Relaxed structures: Pm-3m SrZrO3(100) on C2/m Ga2O3(100)

2 cells of SrZrO3(100) on 2 of Ga2O3(100), with [01-1] along [001]; the film is strained by +3.8% and −0.8% in the plane and −0.4% along its normal. The learned potential PET-MAD placed the film on the substrate, for up to three pairs of terminations. DFT then relaxed up to 6 Å on each side of the interface, with the rest of the substrate held and the rest of the film rigid, and the same atoms of each slab alone.

The interface (32 Ga, 78 O, 10 Sr and 10 Zr atoms), relaxed in r2SCAN+rVV10:
130
Lattice="0 5.807 0 -6.0793 0 0 0 0 56" pbc="T T F"
O -4.562 1.219 6.771
O -1.522 1.219 6.771
O -4.56 4.522 6.79
O -1.52 4.522 6.79
Ga -3.042 5.777 7.048
Ga -0.002 5.777 7.048
Ga -4.56 2.866 7.649
Ga -1.52 2.866 7.649
O -3.04 2.854 8.711
O 0 2.854 8.711
O -3.04 5.8 8.939
O 0 5.8 8.939
Ga -4.559 5.769 9.954
Ga -1.52 5.769 9.954
Ga -3.042 2.958 10.66
Ga -0.002 2.958 10.66
O -4.561 4.153 10.795
O -1.522 4.153 10.795
O -4.561 1.573 10.864
O -1.521 1.573 10.864
O -3.04 2.749 12.683
O 0 2.749 12.683
O -3.04 0.141 12.771
O 0 0.141 12.771
Ga -4.559 1.353 12.851
Ga -1.52 1.353 12.851
Ga -3.04 4.341 13.659
Ga 0 4.341 13.659
O -4.559 4.299 14.698
O -1.52 4.299 14.698
O -4.559 1.485 14.782
O -1.52 1.485 14.782
Ga -3.04 1.442 15.82
Ga 0 1.442 15.82
Ga -4.559 4.431 16.628
Ga -1.52 4.431 16.628
O -3.04 5.643 16.708
O 0 5.643 16.708
O -3.04 3.035 16.796
O 0 3.035 16.796
O -4.559 4.206 18.625
O -1.52 4.206 18.625
O -4.559 1.599 18.713
O -1.52 1.599 18.713
Ga -3.04 2.811 18.793
Ga 0 2.811 18.793
Ga -4.559 5.799 19.6
Ga -1.52 5.799 19.6
O -3.04 5.756 20.639
O 0 5.756 20.639
O -3.04 2.943 20.723
O 0 2.943 20.723
Ga -4.559 2.9 21.762
Ga -1.52 2.9 21.762
Ga -3.04 0.081 22.569
Ga 0 0.081 22.569
O -4.559 1.293 22.649
O -1.52 1.293 22.649
O -4.559 4.492 22.737
O -1.52 4.492 22.737
O -3.041 3.042 24.65
O -3.037 5.661 24.569
O -0.001 5.664 24.567
O -6.077 3.046 24.657
Ga -4.558 4.253 24.711
Ga -1.52 4.251 24.711
Ga -3.043 1.443 25.559
Ga -0.003 1.443 25.561
O -4.562 1.423 26.597
O -1.524 1.429 26.597
O -4.554 4.377 26.631
O -1.516 4.374 26.63
Ga -6.074 4.253 27.635
Ga -3.034 4.457 27.641
O -6.075 2.664 28.525
O -3.035 0.229 28.551
Ga -4.575 1.415 28.563
Ga -1.536 1.477 28.562
O -0.004 0 28.693
O -3.043 2.896 28.683
O -4.564 1.421 30.553
O -1.522 1.489 30.554
Zr -3.152 2.978 30.865
Zr -0.113 5.734 30.868
O -4.672 4.308 31.222
O -1.633 4.405 31.226
Sr -3.281 0.012 32.789
O -6.009 0.419 32.814
O -2.976 2.486 32.812
Sr -0.235 2.892 32.785
O -4.857 4.1 34.714
O -1.818 4.613 34.714
Zr -0.083 0.036 34.853
Zr -3.122 2.87 34.853
O -4.312 1.16 34.997
O -1.273 1.747 34.995
Sr -3.088 0.002 36.893
O -0.048 0.002 36.893
O -3.088 2.905 36.893
Sr -0.048 2.905 36.893
Zr -0.048 0.002 38.955
O -4.607 1.453 38.955
O -1.568 1.453 38.955
Zr -3.088 2.905 38.955
O -4.607 4.357 38.955
O -1.568 4.357 38.955
Sr -3.088 0.002 41.017
O -0.048 0.002 41.017
O -3.088 2.905 41.017
Sr -0.048 2.905 41.017
Zr -0.048 0.002 43.079
O -4.607 1.453 43.079
O -1.568 1.453 43.079
Zr -3.088 2.905 43.079
O -4.607 4.357 43.079
O -1.568 4.357 43.079
Sr -2.829 0.07 45.082
O -3.242 2.839 45.128
Sr -5.869 2.974 45.082
O -0.203 5.742 45.128
Zr -0.018 0.044 47.223
O -1.646 1.438 47.176
O -4.728 1.525 47.15
Zr -3.058 2.948 47.223
O -4.686 4.342 47.176
O -1.688 4.429 47.15
Sr -2.814 0.137 48.97
Sr -5.853 3.041 48.97
O -3.344 2.752 49.23
O -0.304 5.655 49.23

The strained slab of Pm-3m SrZrO3(100) alone (30 O, 10 Sr and 10 Zr atoms), relaxed in r2SCAN+rVV10:
50
Lattice="0 5.807 0 -6.0793 0 0 0 0 32" pbc="T T F"
O -1.546 4.342 6.717
Zr -3.07 2.933 6.924
O -4.588 4.377 6.939
Zr -0.061 5.792 6.926
O -1.578 1.441 6.971
O -4.618 1.469 7.103
Sr -0.081 2.927 8.723
Sr -3.033 5.806 8.723
O -2.906 3.097 8.855
O -0.236 5.617 8.857
O -4.313 1.165 10.801
Zr -0.057 0 10.919
O -1.26 1.755 10.893
Zr -3.084 2.927 10.919
O -4.903 4.056 10.915
O -1.876 4.67 11.024
Sr -3.084 0.003 12.946
O -0.044 0.003 12.946
O -3.084 2.907 12.946
Sr -0.044 2.907 12.946
Zr -0.044 0.003 15.008
O -4.604 1.455 15.008
O -1.564 1.455 15.008
Zr -3.084 2.907 15.008
O -4.604 4.359 15.008
O -1.564 4.359 15.008
Sr -3.084 0.003 17.07
O -0.044 0.003 17.07
O -3.084 2.907 17.07
Sr -0.044 2.907 17.07
Zr -0.044 0.003 19.132
O -4.604 1.455 19.132
O -1.564 1.455 19.132
Zr -3.084 2.907 19.132
O -4.604 4.359 19.132
O -1.564 4.359 19.132
Sr -2.825 0.072 21.134
Sr -5.865 2.975 21.134
O -3.239 2.84 21.181
O -0.199 5.744 21.181
O -1.643 1.44 23.229
O -4.724 1.527 23.203
O -4.682 4.344 23.229
O -1.684 4.431 23.203
Zr -0.015 0.046 23.276
Zr -3.054 2.95 23.276
Sr -2.81 0.139 25.023
Sr -5.849 3.043 25.023
O -3.34 2.754 25.283
O -0.3 5.657 25.283

The interface (32 Ga, 78 O, 10 Sr and 10 Zr atoms), relaxed in r2SCAN+rVV10:
130
Lattice="0 5.807 0 -6.0793 0 0 0 0 56" pbc="T T F"
O -4.562 1.219 6.796
O -1.522 1.219 6.796
O -4.56 4.522 6.815
O -1.52 4.522 6.815
Ga -3.042 5.777 7.073
Ga -0.002 5.777 7.073
Ga -4.56 2.866 7.674
Ga -1.52 2.866 7.674
O -3.04 2.854 8.736
O 0 2.854 8.736
O -3.04 5.8 8.964
O 0 5.8 8.964
Ga -4.559 5.769 9.979
Ga -1.52 5.769 9.979
Ga -3.042 2.958 10.685
Ga -0.002 2.958 10.685
O -4.561 4.153 10.82
O -1.522 4.153 10.82
O -4.561 1.573 10.889
O -1.521 1.573 10.889
O -3.04 2.749 12.708
O 0 2.749 12.708
O -3.04 0.141 12.796
O 0 0.141 12.796
Ga -4.559 1.353 12.876
Ga -1.52 1.353 12.876
Ga -3.04 4.341 13.684
Ga 0 4.341 13.684
O -4.559 4.299 14.723
O -1.52 4.299 14.723
O -4.559 1.485 14.806
O -1.52 1.485 14.806
Ga -3.04 1.442 15.845
Ga 0 1.442 15.845
Ga -4.559 4.431 16.653
Ga -1.52 4.431 16.653
O -3.04 5.643 16.733
O 0 5.643 16.733
O -3.04 3.035 16.821
O 0 3.035 16.821
O -4.559 4.206 18.649
O -1.52 4.206 18.649
O -4.559 1.599 18.738
O -1.52 1.599 18.738
Ga -3.04 2.811 18.817
Ga 0 2.811 18.817
Ga -4.559 5.799 19.625
Ga -1.52 5.799 19.625
O -3.04 2.943 20.748
O 0 2.943 20.748
O -3.04 5.756 20.664
O 0 5.756 20.664
Ga -4.559 2.9 21.787
Ga -1.52 2.9 21.787
Ga -3.04 0.081 22.594
Ga 0 0.081 22.594
O -4.559 1.293 22.674
O -1.52 1.293 22.674
O -4.559 4.492 22.762
O -1.52 4.492 22.762
O -6.065 3.059 24.642
O -6.066 5.664 24.587
O -3.054 5.659 24.59
O -3.054 3.082 24.666
Ga -4.57 4.279 24.766
Ga -1.509 4.256 24.751
Ga -6.009 1.461 25.536
Ga -3.106 1.463 25.512
O -1.525 1.446 26.435
O -4.548 1.45 26.642
O -4.596 4.354 26.729
O -1.491 4.36 26.684
Ga -3.028 4.336 27.67
Ga -0.025 4.352 27.816
Ga -1.54 1.423 28.252
O -3 0.136 28.635
O -0.041 0.212 28.641
O -0.06 2.725 28.737
O -2.979 2.762 28.705
Ga -4.531 1.438 28.794
O -4.43 1.335 30.735
Sr -3.717 4.501 30.953
O -1.319 4.888 30.975
Sr -0.856 1.543 31.139
O -2.408 2.799 32.67
O -5.39 3.329 32.738
Zr -4.11 1.577 32.86
Zr -1 4.529 32.864
O -2.956 5.711 33.034
O -5.966 0.476 33.158
O -4.016 1.813 34.9
O -1.312 4.31 34.927
Sr -1.266 1.663 35.004
Sr -4.018 4.435 34.958
O -5.703 0.153 36.969
O -2.663 0.153 36.969
Zr -4.183 1.605 36.969
O -5.703 3.057 36.969
O -2.663 3.057 36.969
Zr -1.144 4.509 36.969
O -4.183 1.605 39.031
Sr -1.144 1.605 39.031
Sr -4.183 4.509 39.031
O -1.144 4.509 39.031
O -5.703 0.153 41.093
O -2.663 0.153 41.093
Zr -4.183 1.605 41.093
O -5.703 3.057 41.093
O -2.663 3.057 41.093
Zr -1.144 4.509 41.093
O -4.183 1.605 43.155
Sr -1.144 1.605 43.155
Sr -4.183 4.509 43.155
O -1.144 4.509 43.155
O -5.7 0.148 45.19
O -2.664 0.151 45.187
Zr -4.188 1.603 45.184
O -5.704 3.054 45.187
O -2.66 3.051 45.19
Zr -1.148 4.506 45.184
O -4.175 1.603 47.27
O -1.135 4.506 47.27
Sr -1.156 1.605 47.409
Sr -4.196 4.508 47.409
O -5.699 0.148 49.19
O -2.662 0.152 49.188
Zr -4.19 1.603 49.205
O -5.702 3.056 49.188
O -2.659 3.052 49.19
Zr -1.15 4.506 49.205

The strained slab of Pm-3m SrZrO3(100) alone (30 O, 10 Sr and 10 Zr atoms), relaxed in r2SCAN+rVV10:
50
Lattice="0 5.807 0 -6.0793 0 0 0 0 32" pbc="T T F"
O -4.423 1.189 6.837
O -1.349 4.913 6.843
Sr -0.818 1.501 7.03
Sr -3.831 4.597 7.029
O -2.391 2.786 8.588
O -5.411 3.342 8.645
Zr -4.114 1.585 8.8
Zr -1.05 4.526 8.81
O -6.019 0.46 9.103
O -2.962 5.675 9.057
O -4.059 1.824 10.876
O -1.239 4.267 10.871
Sr -1.265 1.649 10.951
Sr -4.102 4.433 10.963
O -5.708 0.14 12.928
O -2.668 0.14 12.928
Zr -4.188 1.592 12.928
O -5.708 3.043 12.928
O -2.668 3.043 12.928
Zr -1.148 4.495 12.928
O -4.188 1.592 14.99
Sr -1.148 1.592 14.99
Sr -4.188 4.495 14.99
O -1.148 4.495 14.99
O -5.708 0.14 17.052
O -2.668 0.14 17.052
Zr -4.188 1.592 17.052
O -5.708 3.043 17.052
O -2.668 3.043 17.052
Zr -1.148 4.495 17.052
O -4.188 1.592 19.114
Sr -1.148 1.592 19.114
Sr -4.188 4.495 19.114
O -1.148 4.495 19.114
O -5.704 0.134 21.15
O -2.668 0.137 21.146
Zr -4.192 1.589 21.143
O -5.708 3.041 21.146
O -2.665 3.037 21.15
Zr -1.152 4.492 21.143
O -4.179 1.589 23.229
O -1.14 4.492 23.229
Sr -1.161 1.591 23.368
Sr -4.201 4.495 23.368
O -5.704 0.135 25.15
O -2.666 0.138 25.147
O -5.706 3.042 25.147
O -2.664 3.038 25.15
Zr -4.194 1.589 25.164
Zr -1.155 4.492 25.164
